Relaxed surfaces of Nb4AlSnC2 (P-6m2)

Miller indices refer to the conventional cell with roughly a = 3.2 Å, c = 13.9 Å. A slab's termination, or an adsorbate's site, needn't be the most stable one. Unless it was free, the lattice is the bulk crystal's, which may come from another functional.

A (10-10) slab (4 Al, 8 C, 16 Nb and 4 Sn atoms), relaxed in RPBE with the first 16 atoms held:
32
Lattice="3.2021 0 0 0 14.0322 0 0 0 26.7969" pbc="T T F"
Al 0 0 6.413
Nb 1.601 2.206 7.297
Nb 1.601 11.826 7.297
C 0 3.529 7.914
C 0 10.503 7.914
Nb 1.601 4.601 8.941
Nb 1.601 9.431 8.941
Al 1.601 0 9.006
Nb 0 2.233 9.838
Sn 0 7.016 9.838
Nb 0 11.799 9.838
C 1.601 3.433 10.762
C 1.601 10.599 10.762
Al 0 0 11.686
Nb 0 4.632 11.686
Nb 0 9.4 11.686
Nb 1.601 2.224 12.568
Sn 1.601 7.016 12.626
Nb 1.601 11.808 12.568
C 0 3.423 13.508
C 0 10.61 13.508
Nb 1.601 4.636 14.445
Nb 1.601 9.396 14.445
Al 1.601 0 14.454
Nb 0 2.276 15.33
Nb 0 11.757 15.33
Sn 0 7.016 15.452
C 1.601 3.359 16.378
C 1.601 10.673 16.378
Nb 0 4.663 17.036
Nb 0 9.369 17.036
Sn 1.601 7.016 18.294

A (10-10) slab (4 Al, 8 C, 16 Nb and 4 Sn atoms), relaxed in RPBE with the first 16 atoms held:
32
Lattice="3.2021 0 0 0 14.0322 0 0 0 26.7969" pbc="T T F"
Sn 1.601 7.016 5.993
Nb 0 4.667 7.244
Nb 0 9.365 7.244
C 1.601 3.361 7.9
C 1.601 10.671 7.9
Sn 0 7.016 8.841
Nb 0 2.275 8.941
Nb 0 11.757 8.941
Al 1.601 0 9.838
Nb 1.601 4.632 9.838
Nb 1.601 9.4 9.838
C 0 3.433 10.762
C 0 10.599 10.762
Nb 1.601 2.233 11.686
Sn 1.601 7.016 11.686
Nb 1.601 11.799 11.686
Al 0 0 12.56
Nb 0 4.683 12.558
Nb 0 9.35 12.558
C 1.601 3.492 13.48
C 1.601 10.54 13.48
Nb 0 2.247 14.351
Nb 0 11.785 14.351
Sn 0 7.016 14.888
Al 1.601 0 15.155
Nb 1.601 4.554 15.361
Nb 1.601 9.478 15.361
C 0 3.448 16.348
C 0 10.584 16.348
Nb 1.601 2.133 16.93
Nb 1.601 11.9 16.93
Al 0 0 17.894

A (10-10) slab with O added as an adsorbate (8 Al, 16 C, 32 Nb, 1 O and 8 Sn atoms), relaxed in RPBE with the first 32 atoms held:
65
Lattice="6.4043 0 0 0 14.0322 0 0 0 26.7969" pbc="T T F"
Sn 1.601 7.016 5.993
Sn 4.803 7.016 5.993
Nb 0 4.667 7.244
Nb 3.202 4.667 7.244
Nb 0 9.365 7.244
Nb 3.202 9.365 7.244
C 1.601 3.361 7.9
C 4.803 3.361 7.9
C 1.601 10.671 7.9
C 4.803 10.671 7.9
Sn 0 7.016 8.841
Sn 3.202 7.016 8.841
Nb 0 2.275 8.941
Nb 3.202 2.275 8.941
Nb 0 11.757 8.941
Nb 3.202 11.757 8.941
Al 1.601 0 9.838
Al 4.803 0 9.838
Nb 1.601 4.632 9.838
Nb 4.803 4.632 9.838
Nb 1.601 9.4 9.838
Nb 4.803 9.4 9.838
C 0 3.433 10.762
C 3.202 3.433 10.762
C 0 10.599 10.762
C 3.202 10.599 10.762
Nb 1.601 2.233 11.686
Nb 4.803 2.233 11.686
Sn 1.601 7.016 11.686
Sn 4.803 7.016 11.686
Nb 1.601 11.799 11.686
Nb 4.803 11.799 11.686
Nb 0 4.68 12.549
Al 0 -0.001 12.558
Al 3.202 0 12.563
Nb 3.202 4.681 12.553
Nb 0 9.35 12.55
Nb 3.202 9.353 12.553
C 1.602 3.484 13.477
C 4.802 3.484 13.478
C 1.604 10.542 13.478
C 4.8 10.542 13.478
Nb 0 2.244 14.37
Nb 3.202 2.236 14.368
Nb 0 11.785 14.353
Nb 3.202 11.799 14.365
Sn 0 7.017 14.843
Sn 3.202 7.026 14.866
Al 1.577 0.008 15.179
Al 4.827 0.008 15.18
Nb 1.621 4.57 15.339
Nb 4.783 4.57 15.339
Nb 1.6 9.472 15.352
Nb 4.805 9.472 15.352
C 0 3.517 16.269
C 3.202 3.467 16.348
C 0 10.559 16.35
C 3.202 10.557 16.351
Nb 1.605 11.87 16.921
Nb 4.8 11.87 16.921
Nb 1.556 2.176 16.967
Nb 4.848 2.176 16.967
Al 3.202 14.001 17.787
Al 0 13.853 18.03
O 0 1.597 18.34

A (10-10) slab with O added as an adsorbate (8 Al, 16 C, 32 Nb, 1 O and 8 Sn atoms), relaxed in RPBE with the first 32 atoms held:
65
Lattice="6.4043 0 0 0 14.0322 0 0 0 26.7969" pbc="T T F"
Al 0 0 6.413
Al 3.202 0 6.413
Nb 1.601 2.206 7.297
Nb 4.803 2.206 7.297
Nb 1.601 11.826 7.297
Nb 4.803 11.826 7.297
C 0 3.529 7.914
C 3.202 3.529 7.914
C 0 10.503 7.914
C 3.202 10.503 7.914
Nb 1.601 4.601 8.941
Nb 4.803 4.601 8.941
Nb 1.601 9.431 8.941
Nb 4.803 9.431 8.941
Al 1.601 0 9.006
Al 4.803 0 9.006
Nb 0 2.233 9.838
Nb 3.202 2.233 9.838
Sn 0 7.016 9.838
Sn 3.202 7.016 9.838
Nb 0 11.799 9.838
Nb 3.202 11.799 9.838
C 1.601 3.433 10.762
C 4.803 3.433 10.762
C 1.601 10.599 10.762
C 4.803 10.599 10.762
Al 0 0 11.686
Al 3.202 0 11.686
Nb 0 4.632 11.686
Nb 3.202 4.632 11.686
Nb 0 9.4 11.686
Nb 3.202 9.4 11.686
Nb 1.599 2.216 12.572
Nb 4.806 2.217 12.572
Sn 1.601 7.016 12.623
Sn 4.804 7.016 12.623
Nb 1.599 11.816 12.572
Nb 4.806 11.816 12.572
C 0 3.419 13.515
C 3.202 3.431 13.496
C 0 10.613 13.515
C 3.202 10.602 13.496
Nb 1.594 4.635 14.443
Nb 4.81 4.635 14.443
Nb 1.594 9.397 14.443
Nb 4.81 9.397 14.443
Al 1.688 0 14.454
Al 4.716 0 14.454
Nb 0 2.231 15.34
Nb 3.202 2.307 15.317
Nb 3.202 11.725 15.317
Nb 0 11.801 15.34
Sn 0 7.016 15.446
Sn 3.202 7.016 15.445
O 0 0 15.48
C 1.582 3.354 16.38
C 4.822 3.354 16.38
C 1.582 10.678 16.38
C 4.822 10.678 16.38
Nb 0 4.651 17.036
Nb 3.202 4.657 17.027
Nb 0 9.381 17.036
Nb 3.202 9.376 17.027
Sn 1.606 7.016 18.29
Sn 4.799 7.016 18.29

A (10-10) slab (8 Al, 16 C, 32 Nb and 8 Sn atoms), relaxed in RPBE with the first 32 atoms held:
64
Lattice="6.4043 0 0 0 14.0322 0 0 0 26.7969" pbc="T T F"
Sn 1.601 7.016 5.993
Sn 4.803 7.016 5.993
Nb 0 4.667 7.244
Nb 3.202 4.667 7.244
Nb 0 9.365 7.244
Nb 3.202 9.365 7.244
C 1.601 3.361 7.9
C 4.803 3.361 7.9
C 1.601 10.671 7.9
C 4.803 10.671 7.9
Sn 0 7.016 8.841
Sn 3.202 7.016 8.841
Nb 0 2.275 8.941
Nb 3.202 2.275 8.941
Nb 0 11.757 8.941
Nb 3.202 11.757 8.941
Al 1.601 0 9.838
Al 4.803 0 9.838
Nb 1.601 4.632 9.838
Nb 4.803 4.632 9.838
Nb 1.601 9.4 9.838
Nb 4.803 9.4 9.838
C 0 3.433 10.762
C 3.202 3.433 10.762
C 0 10.599 10.762
C 3.202 10.599 10.762
Nb 1.601 2.233 11.686
Nb 4.803 2.233 11.686
Sn 1.601 7.016 11.686
Sn 4.803 7.016 11.686
Nb 1.601 11.799 11.686
Nb 4.803 11.799 11.686
Al 0 0 12.558
Al 3.202 0 12.561
Nb 0 4.683 12.553
Nb 3.202 4.681 12.556
Nb 0 9.349 12.552
Nb 3.202 9.35 12.553
C 1.602 3.49 13.48
C 4.803 3.49 13.48
C 1.602 10.541 13.478
C 4.802 10.541 13.478
Nb 0 2.246 14.355
Nb 3.202 2.243 14.356
Nb 0 11.785 14.353
Nb 3.202 11.788 14.354
Sn 0 7.016 14.878
Sn 3.202 7.016 14.878
Al 1.598 0 15.148
Al 4.806 0 15.148
Nb 1.602 4.554 15.359
Nb 4.802 4.554 15.359
Nb 1.601 9.48 15.359
Nb 4.803 9.48 15.359
C 0 3.453 16.344
C 3.202 3.453 16.348
C 0 10.582 16.347
C 3.202 10.584 16.347
Nb 1.601 2.138 16.929
Nb 4.803 2.138 16.929
Nb 1.601 11.898 16.929
Nb 4.803 11.898 16.929
Al 0 0.002 17.89
Al 3.202 0.001 17.894
